Relaxed surfaces of PdMn3 (Pm-3n)

Miller indices refer to the conventional cell with roughly a = 4.9 Å. A slab's termination, or an adsorbate's site, needn't be the most stable one. Unless it was free, the lattice is the bulk crystal's, which may come from another functional.

A (210) slab (60 Mn and 20 Pd atoms), relaxed in r2SCAN with the first 22 atoms held:
80
Lattice="9.8088 0 0 0.0683 10.946 0 0 0 25.2668" pbc="T T F"
Mn 0.087 8.757 11.007
Mn 4.992 8.757 11.007
Pd 0.023 2.177 11.535
Pd 4.927 2.177 11.535
Mn 4.931 6.543 12.062
Mn 9.835 6.543 12.062
Mn 2.456 2.699 12.644
Mn 7.36 2.699 12.644
Pd 2.498 5.458 12.633
Pd 7.402 5.458 12.633
Mn 2.539 8.216 12.622
Mn 7.444 8.216 12.622
Mn 3.758 10.942 12.601
Mn 8.662 10.942 12.601
Mn 1.306 10.92 12.666
Mn 6.21 10.92 12.666
Mn 0.064 4.372 13.205
Mn 4.969 4.372 13.205
Pd 0.068 8.738 13.732
Pd 4.973 8.738 13.732
Mn 4.908 2.158 14.26
Mn 9.813 2.158 14.26
Pd 9.848 10.895 7.361
Mn 4.905 4.512 7.727
Mn 9.813 4.512 7.739
Mn 2.508 0.435 8.103
Mn 7.279 0.413 8.116
Mn 2.463 5.992 8.133
Mn 7.375 5.977 8.131
Pd 2.459 3.338 8.276
Pd 7.367 3.333 8.274
Mn 8.645 8.714 8.301
Mn 3.745 8.687 8.38
Mn 1.306 8.789 8.38
Mn 6.202 8.713 8.451
Mn 0.028 2.219 8.79
Mn 4.931 2.269 8.854
Pd 4.919 6.566 9.302
Pd 9.824 6.589 9.289
Mn 4.946 10.929 9.729
Mn 9.775 0.011 9.912
Mn 2.518 1.633 10.364
Mn 7.377 1.635 10.363
Mn 3.696 4.388 10.415
Mn 8.606 4.376 10.406
Mn 2.441 7.063 10.42
Mn 7.368 7.057 10.421
Mn 1.252 4.343 10.48
Mn 6.158 4.344 10.482
Pd 2.535 9.861 10.464
Pd 7.429 9.857 10.465
Pd 2.461 1.055 14.803
Pd 7.375 1.058 14.802
Mn 2.554 3.854 14.845
Mn 7.436 3.859 14.845
Mn 3.743 6.573 14.786
Mn 8.646 6.571 14.785
Mn 1.299 6.528 14.853
Mn 6.198 6.539 14.861
Mn 2.477 9.282 14.903
Mn 7.427 9.28 14.904
Mn 5.03 10.904 15.354
Mn 0.117 10.931 15.534
Pd 4.98 4.327 15.977
Pd 0.075 4.35 15.965
Mn 0.063 8.647 16.414
Mn 4.966 8.697 16.476
Mn 8.603 2.2 16.818
Mn 3.69 2.128 16.888
Mn 1.25 2.231 16.886
Mn 6.159 2.203 16.965
Pd 2.536 7.577 16.991
Pd 7.437 7.582 16.993
Mn 2.532 4.922 17.134
Mn 7.429 4.937 17.136
Mn 7.523 10.504 17.15
Mn 2.486 10.481 17.162
Mn 0.091 6.403 17.54
Mn 4.991 6.404 17.527
Pd 4.955 0.022 17.905

A (210) slab (30 Mn and 10 Pd atoms, net moment 0.2 μB), relaxed in r2SCAN with the first 16 atoms held:
40
Lattice="4.9044 0 0 0.0683 10.946 0 0 0 24.7394" pbc="T T F"
Mn 2.494 1.655 10.425
Mn 3.712 4.38 10.403
Mn 2.479 7.084 10.447
Pd 2.52 9.842 10.436
Mn 1.26 4.358 10.469
Mn 0.087 8.757 11.007
Pd 0.023 2.177 11.535
Mn 4.931 6.543 12.062
Mn 2.456 2.699 12.644
Pd 2.498 5.458 12.633
Mn 2.539 8.216 12.622
Mn 3.758 10.942 12.601
Mn 1.306 10.92 12.666
Mn 0.064 4.372 13.205
Pd 0.068 8.738 13.732
Mn 4.908 2.158 14.26
Pd 4.951 10.869 7.338
Mn 4.908 4.515 7.745
Mn 2.449 0.448 8.131
Mn 2.472 5.992 8.151
Pd 2.462 3.333 8.287
Mn 3.732 8.696 8.299
Mn 1.289 8.776 8.381
Mn 0.03 2.222 8.792
Pd 4.933 6.588 9.3
Mn 4.868 0.011 9.901
Pd 2.464 1.055 14.806
Mn 2.542 3.868 14.841
Mn 3.745 6.573 14.779
Mn 1.299 6.533 14.85
Mn 2.496 9.287 14.896
Mn 0.125 10.938 15.54
Pd 0.079 4.345 15.968
Mn 0.07 8.657 16.417
Mn 3.682 2.211 16.82
Mn 1.237 2.211 16.9
Pd 2.541 7.588 16.981
Mn 2.527 4.94 17.134
Mn 2.582 10.49 17.119
Mn 0.092 6.408 17.532

A (110) slab (36 Mn and 12 Pd atoms), relaxed in r2SCAN with the first 20 atoms held:
48
Lattice="6.9198 0 0 -0.0645 9.8086 0 0 0 24.7772" pbc="T T F"
Mn 1.722 1.226 10.616
Mn 1.69 6.13 10.616
Mn 1.706 3.678 10.685
Mn 1.673 8.583 10.685
Mn 4.307 0.024 11.502
Mn 6.056 2.428 11.502
Mn 4.275 4.929 11.502
Mn 6.024 7.332 11.502
Pd 0 0 12.389
Pd 3.444 2.452 12.389
Pd -0.032 4.904 12.389
Pd 3.411 7.356 12.389
Mn 0.831 2.477 13.275
Mn 2.58 4.88 13.275
Mn 0.799 7.381 13.275
Mn 2.548 9.784 13.275
Mn 5.182 1.226 14.092
Mn 5.15 6.13 14.092
Mn 5.166 3.678 14.161
Mn 5.133 8.583 14.161
Mn 5.137 5.968 7.398
Mn 5.116 8.689 7.484
Mn 2.458 2.455 8.003
Mn 0.937 4.898 8.009
Mn 2.486 7.337 7.967
Mn 0.94 9.795 8.002
Pd -0.012 7.332 8.846
Pd 3.412 0.047 8.911
Pd 0.012 2.449 8.921
Pd 3.406 4.866 8.923
Mn 4.296 2.455 9.745
Mn 6.094 4.858 9.816
Mn 4.202 7.394 9.813
Mn 6.071 9.786 9.784
Mn 0.785 0.02 14.993
Mn 2.654 2.413 14.966
Mn 0.761 4.949 14.96
Mn 2.559 7.352 15.033
Pd 6.868 2.475 15.931
Pd 3.448 4.942 15.855
Pd 6.843 7.357 15.856
Pd 3.444 9.76 15.867
Mn 5.915 0.011 16.774
Mn 4.37 2.471 16.81
Mn 5.918 4.91 16.767
Mn 4.396 7.352 16.775
Mn 1.74 1.119 17.293
Mn 1.716 3.842 17.379

A (100) slab (18 Mn and 6 Pd atoms, net moment 0.5 μB), relaxed in r2SCAN with the first 8 atoms held:
24
Lattice="4.9044 0 0 -0.0228 4.9043 0 0 0 27.7913" pbc="T T F"
Mn 2.433 3.701 12.044
Pd 0.023 0.023 12.069
Mn 2.494 1.249 12.093
Mn 0.042 2.456 13.295
Mn 1.26 0.01 14.496
Mn 3.712 0.059 14.545
Pd 2.475 2.486 14.521
Mn 0.004 2.517 15.747
Mn 2.472 1.258 7.303
Mn 2.424 3.722 7.288
Pd 4.87 4.881 7.286
Mn 0.011 2.447 8.184
Mn 1.215 4.888 9.616
Mn 3.697 0.057 9.66
Pd 2.435 2.467 9.652
Mn 4.883 2.489 10.782
Pd 0.045 0.047 16.945
Mn 2.537 1.287 16.999
Mn 2.463 3.73 16.961
Mn 0.087 2.47 18.224
Mn 1.318 0.032 19.295
Pd 2.542 2.515 19.416
Mn 3.782 0.048 19.462
Mn 0.065 2.494 20.695

A (211) slab (36 Mn and 12 Pd atoms), relaxed in r2SCAN with the first 16 atoms held:
48
Lattice="6.9519 0 0 0 8.4552 0 0 0 25.2577" pbc="T T F"
Mn 6.066 0.705 11.154
Mn 0.886 4.932 11.154
Pd 3.476 0 11.625
Mn 1.703 2.114 11.625
Pd 3.476 4.228 11.625
Mn 5.249 6.341 11.625
Mn 6.066 3.523 12.097
Mn 0.886 7.751 12.097
Mn 4.362 2.114 13.161
Mn 2.59 6.341 13.161
Pd 0 1.409 13.632
Mn 1.773 3.523 13.632
Pd 0 5.637 13.632
Mn 5.179 7.751 13.632
Mn 2.59 0.705 14.104
Mn 4.362 4.932 14.104
Mn 1.244 2.276 7.275
Mn 5.71 6.504 7.275
Mn 5.198 3.406 7.481
Mn 1.755 7.634 7.481
Pd 3.604 1.301 7.686
Pd 3.349 5.529 7.686
Mn 6.244 0.763 8.14
Mn 0.708 4.992 8.141
Mn 2.569 3.55 9.173
Mn 4.383 7.777 9.173
Mn 1.829 0.655 9.581
Pd 6.948 2.834 9.611
Mn 5.124 4.883 9.581
Pd 0.004 7.061 9.611
Mn 4.349 2.121 10.105
Mn 2.603 6.349 10.105
Mn 6.079 3.516 15.152
Mn 0.873 7.743 15.153
Pd 3.48 2.803 15.646
Pd 3.472 7.031 15.646
Mn 5.305 0.754 15.677
Mn 1.648 4.981 15.677
Mn 0.907 2.087 16.084
Mn 6.045 6.314 16.084
Mn 2.768 0.646 17.117
Mn 4.184 4.872 17.116
Pd 0.128 0.109 17.572
Pd 6.825 4.335 17.572
Mn 5.231 2.23 17.776
Mn 1.722 6.458 17.776
Mn 2.234 3.36 17.983
Mn 4.72 7.588 17.982

A (111) slab (24 Mn and 8 Pd atoms, net moment 0.1 μB), relaxed in r2SCAN with the first 12 atoms held:
32
Lattice="6.9198 0 0 3.4276 6.0112 0 0 0 24.9429" pbc="T T F"
Pd 6.871 3.992 10.713
Mn 2.58 0.474 11.394
Mn 2.564 3.459 11.422
Mn 5.15 1.967 11.45
Pd 10.315 5.992 12.131
Mn 7.719 2.514 12.84
Mn 5.133 4.007 12.812
Mn 7.703 5.5 12.868
Pd 3.411 1.982 13.549
Mn 9.468 4.475 14.23
Mn 6.024 1.449 14.258
Mn 5.117 5.968 14.286
Mn 4.491 0.667 7.182
Mn 1.701 1.694 7.179
Mn 3.967 3.632 7.249
Pd 6.883 0.033 7.982
Mn 6.145 5.406 8.524
Mn 5.982 2.613 8.556
Mn 8.546 3.902 8.551
Pd 3.427 1.988 9.311
Mn 7.716 1.522 10.03
Mn 4.269 4.554 9.998
Mn 8.575 5.981 9.988
Pd 6.85 3.987 15.012
Mn 4.196 0.475 15.663
Mn 1.694 2.071 15.671
Mn 4.305 3.449 15.681
Pd 10.298 5.973 16.291
Mn 6.167 2.338 17.088
Mn 8.651 4.205 17.156
Mn 5.806 5.438 17.164
Pd 3.41 1.981 17.599

A (221) slab (42 Mn and 14 Pd atoms, net moment 0.5 μB), relaxed in r2SCAN with the first 20 atoms held:
56
Lattice="6.9198 0 0 3.3954 10.4063 0 0 0 25.3131" pbc="T T F"
Mn 5.15 4.025 10.867
Mn 2.58 2.573 11.219
Pd 6.839 10.395 11.244
Mn 7.703 7.811 11.268
Mn 5.133 6.36 11.62
Pd 6.888 2.3 12.063
Mn 7.719 4.931 12.054
Mn 9.451 10.076 12.071
Mn 5.117 8.648 12.505
Mn 4.275 2.027 12.906
Pd 3.411 4.612 12.882
Mn 2.548 7.196 12.857
Mn 1.706 0.576 13.259
Mn 6.024 4.293 13.709
Pd 6.855 6.923 13.701
Mn 7.687 9.554 13.693
Mn 1.69 2.864 14.143
Mn 6.04 1.412 14.495
Mn 4.243 6.65 14.544
Pd 3.379 9.234 14.52
Mn 4.578 1.346 7.184
Mn 6.261 6.706 7.172
Pd 6.912 9.254 7.359
Mn 1.652 4.871 7.706
Mn 5.84 3.88 7.889
Mn 4.132 9.072 7.887
Pd 6.957 1.27 8.083
Mn 8.663 7.38 8.426
Mn 4.251 6.156 8.639
Mn 2.635 0.905 8.782
Pd 3.482 3.412 8.774
Mn 8.621 9.762 9.249
Mn 7.664 3.208 9.641
Pd 6.855 5.771 9.624
Mn 5.945 8.36 9.57
Mn 5.18 1.704 10.021
Mn 0.862 0.317 10.43
Mn 2.618 5.416 10.414
Pd 3.403 8.072 10.418
Mn 8.585 5.205 14.857
Pd 3.419 1.153 15.333
Mn 4.193 3.777 15.331
Mn 5.936 8.885 15.378
Mn 8.556 7.528 15.729
Mn 6.079 5.999 16.088
Mn 0.865 0.789 16.226
Pd 6.917 3.44 16.21
Mn 8.585 9.874 16.506
Pd 3.342 5.757 16.875
Mn 2.477 3.044 17.108
Mn 4.086 8.288 17.085
Mn 5.186 1.87 17.299
Pd 6.794 7.955 17.645
Mn 2.908 0.095 17.715
Mn 7.933 5.524 17.791
Mn 5.163 4.404 17.999

A (321) slab (48 Mn and 16 Pd atoms, net moment 0.4 μB), relaxed in r2SCAN with the first 24 atoms held:
64
Lattice="8.4552 0 0 2.8184 10.6193 0 0 0 24.7641" pbc="T T F"
Mn 2.114 4.016 10.438
Mn 9.16 6.648 10.464
Mn 7.751 4.729 11.055
Mn 6.341 7.362 11.081
Mn 2.114 1.115 11.443
Mn 3.523 6.47 11.39
Pd 4.228 9.102 11.416
Pd 8.455 9.102 11.416
Mn 7.751 0.224 11.751
Mn 6.341 2.856 11.778
Mn 4.932 0.937 12.369
Mn 3.523 3.569 12.395
Mn 9.16 2.678 12.704
Pd 1.409 5.31 12.73
Pd 5.637 5.31 12.73
Mn 2.114 7.942 12.756
Mn 7.751 7.05 13.065
Mn 6.341 9.682 13.091
Mn 4.932 7.763 13.683
Mn 3.523 10.396 13.709
Pd 2.818 1.517 14.044
Pd 7.046 1.517 14.044
Mn 9.16 9.504 14.018
Mn 7.751 4.149 14.07
Mn 3.323 8.448 7.164
Mn 9.232 7.07 7.496
Mn 7.917 1.488 7.583
Pd 9.619 9.756 7.553
Mn 4.82 1.015 7.693
Pd 5.561 9.902 7.668
Mn 3.699 3.888 7.977
Mn 9.108 4.279 8.317
Mn 2.196 1.819 8.498
Mn 6.431 3.297 8.784
Pd 7.094 5.992 8.809
Pd 2.78 6.136 8.771
Mn 7.672 8.596 8.826
Mn 4.856 7.737 9.101
Mn 3.588 10.474 9.235
Mn 6.302 0.519 9.735
Mn 10.538 8.583 9.77
Pd 4.261 2.289 10.098
Pd 8.486 2.279 10.104
Mn 5.004 4.919 10.122
Mn 6.379 10.261 10.114
Mn 4.995 3.271 14.434
Mn 3.525 5.878 14.384
Mn 2.121 3.956 14.929
Mn 9.212 6.538 15.027
Mn 6.318 5.77 15.278
Pd 2.81 8.337 15.406
Pd 7 8.38 15.41
Mn 4.924 0.452 15.464
Mn 0.684 2.019 15.592
Mn 5.027 10.141 15.81
Mn 7.695 0.108 16.186
Mn 6.494 2.806 16.486
Mn 3.388 2.295 16.569
Pd 8.586 4.42 16.558
Pd 4.377 4.687 16.615
Mn 4.812 7.348 16.653
Mn 9.099 8.721 16.867
Mn 2.195 6.089 17.081
Mn 7.589 6.623 17.383

A (310) slab (42 Mn and 14 Pd atoms), relaxed in r2SCAN with the first 22 atoms held:
56
Lattice="4.9044 0 0 0.091 15.4872 0 0 0 25.2133" pbc="T T F"
Mn 4.954 10.43 10.642
Mn 2.479 6.543 10.673
Pd 0.023 1.531 11.054
Pd 2.52 9.275 11.054
Mn 2.562 12.007 11.434
Mn 0.087 8.12 11.465
Mn 3.781 14.708 11.799
Mn 1.328 14.677 11.861
Mn 2.456 1.891 12.226
Mn 4.931 5.778 12.195
Pd 2.498 4.623 12.607
Pd 0.091 12.367 12.607
Mn 0.064 3.468 13.018
Mn 2.539 7.355 12.987
Mn 1.306 10.025 13.414
Mn 3.758 10.056 13.352
Mn 4.908 1.126 13.748
Mn 2.524 12.726 13.779
Pd 0.068 7.715 14.16
Pd 2.566 15.458 14.16
Mn 2.517 2.703 14.54
Mn 0.133 14.303 14.571
Mn 4.01 13.199 7.437
Mn 2.505 0.407 7.48
Mn 4.926 4.41 7.624
Pd 2.484 3.158 8.01
Pd 4.909 10.813 8.108
Mn 2.486 5.797 8.251
Mn 0.057 2.031 8.424
Mn 1.301 8.506 8.836
Mn 3.744 8.452 8.753
Mn 2.485 11.119 8.981
Mn 0.108 15.139 9.015
Pd 2.519 13.945 9.441
Pd 0.038 6.224 9.469
Mn 2.498 1.168 9.851
Mn 0.141 12.804 9.991
Mn 1.261 3.838 10.331
Mn 3.712 3.9 10.268
Mn 1.284 5.346 14.945
Mn 3.734 5.408 14.882
Mn 4.945 11.929 15.222
Mn 2.497 8.077 15.363
Pd 0.053 3.022 15.744
Pd 2.567 10.788 15.772
Mn 0.074 9.593 16.197
Mn 2.602 13.614 16.232
Mn 3.694 0.74 16.377
Mn 1.252 0.794 16.461
Mn 4.938 7.215 16.789
Mn 2.509 3.449 16.963
Pd 0.178 13.92 17.106
Pd 2.512 6.088 17.204
Mn 0.069 4.835 17.59
Mn 2.492 8.839 17.733
Mn 1.075 11.534 17.776
